Relaxed structures: C2/m Al2O3(100) on I-42d MgSiAs2(100)

4 cells of Al2O3(100) on 1 of MgSiAs2(100), with [010] along [010]; the film is strained by +1.6% and −4.9% in the plane and +2.1% along its normal. The learned potential PET-MAD placed the film on the substrate, for up to three pairs of terminations. DFT then relaxed up to 6 Å on each side of the interface, with the rest of the substrate held and the rest of the film rigid, and the same atoms of each slab alone.

The strained slab of C2/m Al2O3(100) alone (64 Al and 96 O atoms), relaxed in r2SCAN+rVV10:
160
Lattice="5.9008 0 0 0 10.6697 0 0 0 34.56" pbc="T T F"
O 2.886 3.078 6.549
O 5.836 3.078 6.549
O 2.886 8.412 6.549
O 5.836 8.412 6.549
O 2.886 0.111 6.575
O 5.836 0.11 6.575
O 2.886 5.445 6.575
O 5.836 5.445 6.575
Al 1.411 4.258 6.787
Al 4.361 4.258 6.787
Al 1.411 9.593 6.787
Al 4.361 9.593 6.787
Al 2.886 1.601 7.491
Al 5.836 1.601 7.49
Al 2.886 6.935 7.491
Al 5.836 6.935 7.49
O 1.411 1.622 8.489
O 4.361 1.622 8.489
O 1.411 6.956 8.489
O 4.361 6.955 8.488
O 1.411 4.239 8.613
O 4.361 4.239 8.613
O 1.411 9.574 8.613
O 4.361 9.574 8.613
Al 2.886 4.266 9.557
Al 5.836 4.266 9.557
Al 2.886 9.601 9.557
Al 5.836 9.601 9.557
O 2.886 0.408 10.432
O 5.837 0.408 10.431
Al 1.411 1.524 10.398
Al 4.361 1.524 10.398
O 2.886 5.743 10.431
O 5.837 5.743 10.431
Al 1.411 6.859 10.398
Al 4.361 6.859 10.398
O 2.886 2.841 10.577
O 5.837 2.841 10.577
O 2.886 8.176 10.577
O 5.837 8.176 10.577
O 1.41 1.709 12.335
O 4.361 1.709 12.335
O 1.41 7.044 12.335
O 4.361 7.044 12.335
Al 2.886 3.035 12.501
Al 5.836 3.035 12.501
O 1.41 4.156 12.506
O 4.361 4.156 12.506
Al 2.886 8.37 12.501
Al 5.836 8.37 12.501
O 1.41 9.491 12.506
O 4.361 9.491 12.506
Al 1.409 0.298 13.395
Al 4.36 0.298 13.395
Al 1.409 5.633 13.395
Al 4.36 5.633 13.395
O 2.884 0.333 14.359
O 5.835 0.333 14.359
O 2.885 2.89 14.378
O 5.836 2.89 14.378
O 2.884 5.668 14.359
O 5.835 5.668 14.359
O 2.885 8.225 14.378
O 5.836 8.225 14.378
Al 1.41 2.923 15.344
Al 4.361 2.923 15.344
Al 1.41 8.258 15.344
Al 4.361 8.258 15.344
Al 2.884 0.186 16.237
Al 5.834 0.186 16.237
O 1.409 4.401 16.232
O 4.359 4.401 16.232
Al 2.884 5.521 16.237
Al 5.834 5.521 16.237
O 1.409 9.736 16.232
O 4.359 9.736 16.232
O 1.41 1.511 16.403
O 4.36 1.511 16.403
O 1.41 6.845 16.403
O 4.36 6.845 16.403
O 2.885 0.354 18.157
O 5.836 0.354 18.157
O 2.885 5.689 18.157
O 5.836 5.689 18.157
Al 1.41 1.68 18.323
Al 4.361 1.68 18.323
O 2.886 2.801 18.329
O 5.836 2.801 18.329
Al 1.41 7.015 18.323
Al 4.361 7.015 18.323
O 2.886 8.136 18.329
O 5.836 8.136 18.329
Al 2.885 4.277 19.218
Al 5.835 4.277 19.218
Al 2.885 9.612 19.218
Al 5.835 9.612 19.218
O 1.41 1.534 20.201
O 4.361 1.534 20.201
O 1.409 4.313 20.182
O 4.36 4.313 20.182
O 1.41 6.869 20.201
O 4.361 6.869 20.201
O 1.409 9.648 20.182
O 4.36 9.648 20.182
Al 2.885 1.568 21.166
Al 5.836 1.568 21.166
Al 2.885 6.903 21.166
Al 5.836 6.903 21.166
O 2.884 3.046 22.054
O 5.835 3.046 22.054
Al 1.409 4.165 22.06
Al 4.359 4.165 22.06
O 2.884 8.381 22.054
O 5.835 8.381 22.054
Al 1.409 9.5 22.06
Al 4.359 9.5 22.06
O 2.885 0.155 22.226
O 5.835 0.155 22.226
O 2.885 5.49 22.226
O 5.835 5.49 22.226
O 1.409 4.358 23.975
O 4.359 4.358 23.975
O 1.409 9.693 23.975
O 4.359 9.693 23.975
O 1.409 1.455 24.117
O 4.359 1.455 24.117
O 1.409 6.79 24.117
O 4.359 6.79 24.117
Al 2.884 0.34 24.163
Al 5.835 0.34 24.163
Al 2.884 5.674 24.163
Al 5.835 5.674 24.163
Al 1.408 2.932 24.994
Al 4.359 2.932 24.994
Al 1.408 8.266 24.994
Al 4.359 8.266 24.994
O 2.884 2.96 25.939
O 5.834 2.96 25.939
O 2.884 8.295 25.939
O 5.834 8.295 25.939
O 2.885 0.243 26.067
O 5.835 0.243 26.067
O 2.885 5.577 26.067
O 5.835 5.577 26.067
Al 1.409 0.264 27.069
Al 4.36 0.264 27.069
Al 1.409 5.598 27.069
Al 4.36 5.598 27.069
Al 2.884 2.941 27.766
Al 5.834 2.941 27.766
Al 2.884 8.276 27.766
Al 5.834 8.276 27.766
O 1.408 1.757 27.984
O 4.359 1.757 27.984
O 1.408 4.118 28.008
O 4.358 4.118 28.008
O 1.408 7.092 27.984
O 4.359 7.092 27.984
O 1.408 9.452 28.008
O 4.358 9.452 28.008

The interface (64 Al, 32 As, 16 Mg, 96 O and 16 Si atoms), relaxed in r2SCAN+rVV10:
224
Lattice="5.9008 0 0 0 10.6697 0 0 0 61.44" pbc="T T F"
As 1.778 7.578 6.94
As 3.775 9.164 7.194
Si 5.88 8.213 8.507
Si 2.552 0.045 8.563
Mg 2.563 5.86 8.7
Mg 0.601 1.802 8.881
As 4.724 6.591 9.849
As 4.123 1.326 9.852
As 1.462 3.968 10.137
As 1.255 9.426 10.072
Si 2.983 2.676 11.425
Si 5.893 5.321 11.443
Mg 2.996 7.977 11.429
Mg 5.717 0.164 11.594
As 4.426 4.001 12.717
As 1.688 1.334 12.93
As 1.262 6.669 12.93
As 4.426 9.336 13.143
Si 2.95 0 14.405
Mg 0 2.667 14.405
Mg 2.95 5.335 14.405
Si 0 8.002 14.405
As 1.475 9.336 15.668
As 4.213 1.334 15.88
As 4.638 6.669 15.88
As 1.475 4.001 16.093
Mg 0 0 17.356
Si 2.95 2.667 17.356
Si 0 5.335 17.356
Mg 2.95 8.002 17.356
As 4.426 4.001 18.618
As 1.688 1.334 18.831
As 1.262 6.669 18.831
As 4.426 9.336 19.044
Si 2.95 0 20.306
Mg 0 2.667 20.306
Mg 2.95 5.335 20.306
Si 0 8.002 20.306
As 1.475 9.336 21.568
As 4.213 1.334 21.781
As 4.638 6.669 21.781
As 1.475 4.001 21.994
Mg 0 0 23.256
Si 2.95 2.667 23.256
Si 0 5.335 23.256
Mg 2.95 8.002 23.256
As 4.426 4.001 24.519
As 1.688 1.334 24.732
As 1.262 6.669 24.732
As 4.436 9.322 24.938
Mg 3.201 5.582 26.069
Mg 5.889 2.669 26.237
Si 5.891 8.027 26.236
Si 2.968 10.639 26.202
As 1.696 4.166 27.503
As 1.538 9.266 27.524
As 4.16 1.265 27.74
As 4.753 6.729 27.833
Mg 2.439 7.202 28.946
Mg 0.274 0.33 28.994
Si 3.009 2.917 29
Si 0.462 5.448 29.065
As 5.09 3.812 30.335
As 1.19 2.214 30.471
O 2.899 0.748 33.053
O 5.799 0.744 33.062
O 2.913 3.133 33.14
O 2.885 6.09 33.071
O 5.832 6.087 33.092
O 2.879 8.462 33.067
O 5.832 8.461 33.075
Al 1.409 1.948 33.216
O 5.814 3.123 33.209
Al 4.353 1.938 33.345
Al 1.405 7.268 33.321
Al 4.359 7.271 33.322
Al 2.888 4.619 34.038
Al 2.879 9.953 34.008
Al 5.826 9.951 34.014
Al 5.832 4.625 34.069
O 1.419 4.66 35.036
O 4.351 4.663 35.046
O 1.404 9.957 35.002
O 4.351 9.954 35.01
O 1.414 1.902 35.103
O 1.409 7.263 35.14
O 4.357 7.264 35.139
O 4.352 1.9 35.16
Al 2.868 1.944 36.076
Al 5.848 1.944 36.062
Al 2.883 7.282 36.094
Al 5.833 7.284 36.092
O 5.839 3.42 36.948
Al 1.411 4.537 36.934
Al 4.357 4.531 36.936
Al 1.407 9.878 36.924
Al 4.356 9.88 36.924
O 2.879 3.418 36.962
O 2.881 8.759 36.963
O 5.832 8.762 36.96
O 2.877 0.52 37.104
O 5.838 0.522 37.099
O 2.883 5.857 37.113
O 5.835 5.857 37.11
O 1.408 4.725 38.864
O 4.359 4.725 38.864
O 1.408 10.06 38.864
O 4.359 10.06 38.864
Al 2.884 0.717 39.03
Al 5.834 0.717 39.03
O 1.409 1.837 39.035
O 4.359 1.837 39.035
Al 2.884 6.052 39.03
Al 5.834 6.052 39.03
O 1.409 7.172 39.035
O 4.359 7.172 39.035
Al 1.407 3.314 39.925
Al 4.358 3.314 39.925
Al 1.407 8.649 39.925
Al 4.358 8.649 39.925
O 2.884 0.571 40.908
O 5.834 0.571 40.908
O 2.882 3.349 40.888
O 5.833 3.349 40.888
O 2.884 5.906 40.908
O 5.834 5.906 40.908
O 2.882 8.684 40.888
O 5.833 8.684 40.888
Al 1.408 0.605 41.873
Al 4.359 0.605 41.873
Al 1.408 5.939 41.873
Al 4.359 5.939 41.873
O 1.407 2.083 42.761
O 4.357 2.083 42.761
Al 2.882 3.202 42.766
Al 5.832 3.202 42.766
O 1.407 7.418 42.761
O 4.357 7.418 42.761
Al 2.882 8.537 42.766
Al 5.832 8.537 42.766
O 1.408 4.527 42.932
O 4.358 4.527 42.932
O 1.408 9.861 42.932
O 4.358 9.861 42.932
O 2.883 3.37 44.687
O 5.834 3.37 44.687
O 2.883 8.705 44.687
O 5.834 8.705 44.687
O 2.884 0.482 44.858
O 5.834 0.482 44.858
Al 1.408 4.696 44.853
Al 4.359 4.696 44.853
O 2.884 5.817 44.858
O 5.834 5.817 44.858
Al 1.408 10.031 44.853
Al 4.359 10.031 44.853
Al 2.882 1.959 45.747
Al 5.833 1.959 45.747
Al 2.882 7.293 45.747
Al 5.833 7.293 45.747
O 1.407 1.994 46.711
O 4.358 1.994 46.711
O 1.408 4.551 46.731
O 4.359 4.551 46.731
O 1.407 7.329 46.711
O 4.358 7.329 46.711
O 1.408 9.885 46.731
O 4.359 9.885 46.731
Al 2.884 4.584 47.696
Al 5.834 4.584 47.696
Al 2.884 9.919 47.696
Al 5.834 9.919 47.696
O 2.882 0.727 48.584
O 5.833 0.727 48.584
Al 1.407 1.846 48.589
Al 4.357 1.846 48.589
O 2.882 6.062 48.584
O 5.833 6.062 48.584
Al 1.407 7.181 48.589
Al 4.357 7.181 48.589
O 2.883 3.171 48.755
O 5.833 3.171 48.755
O 2.883 8.506 48.755
O 5.833 8.506 48.755
O 1.407 2.039 50.505
O 4.357 2.039 50.505
O 1.407 7.374 50.505
O 4.357 7.374 50.505
O 1.407 4.471 50.647
O 4.358 4.471 50.647
O 1.407 9.806 50.647
O 4.358 9.806 50.647
Al 2.882 3.356 50.693
Al 5.833 3.356 50.693
Al 2.882 8.691 50.693
Al 5.833 8.691 50.693
Al 1.406 0.613 51.523
Al 4.357 0.613 51.523
Al 1.406 5.948 51.523
Al 4.357 5.948 51.523
O 2.882 0.641 52.469
O 5.832 0.641 52.469
O 2.882 5.976 52.469
O 5.832 5.976 52.469
O 2.882 3.259 52.597
O 5.833 3.259 52.597
O 2.882 8.594 52.597
O 5.833 8.594 52.597
Al 1.407 3.28 53.598
Al 4.358 3.28 53.598
Al 1.407 8.614 53.598
Al 4.358 8.614 53.598
Al 2.882 0.622 54.296
Al 5.832 0.622 54.296
Al 2.882 5.957 54.296
Al 5.832 5.957 54.296
O 1.406 1.799 54.538
O 4.356 1.799 54.538
O 1.407 4.773 54.514
O 4.357 4.773 54.514
O 1.406 7.134 54.538
O 4.356 7.134 54.538
O 1.407 10.108 54.514
O 4.357 10.108 54.514
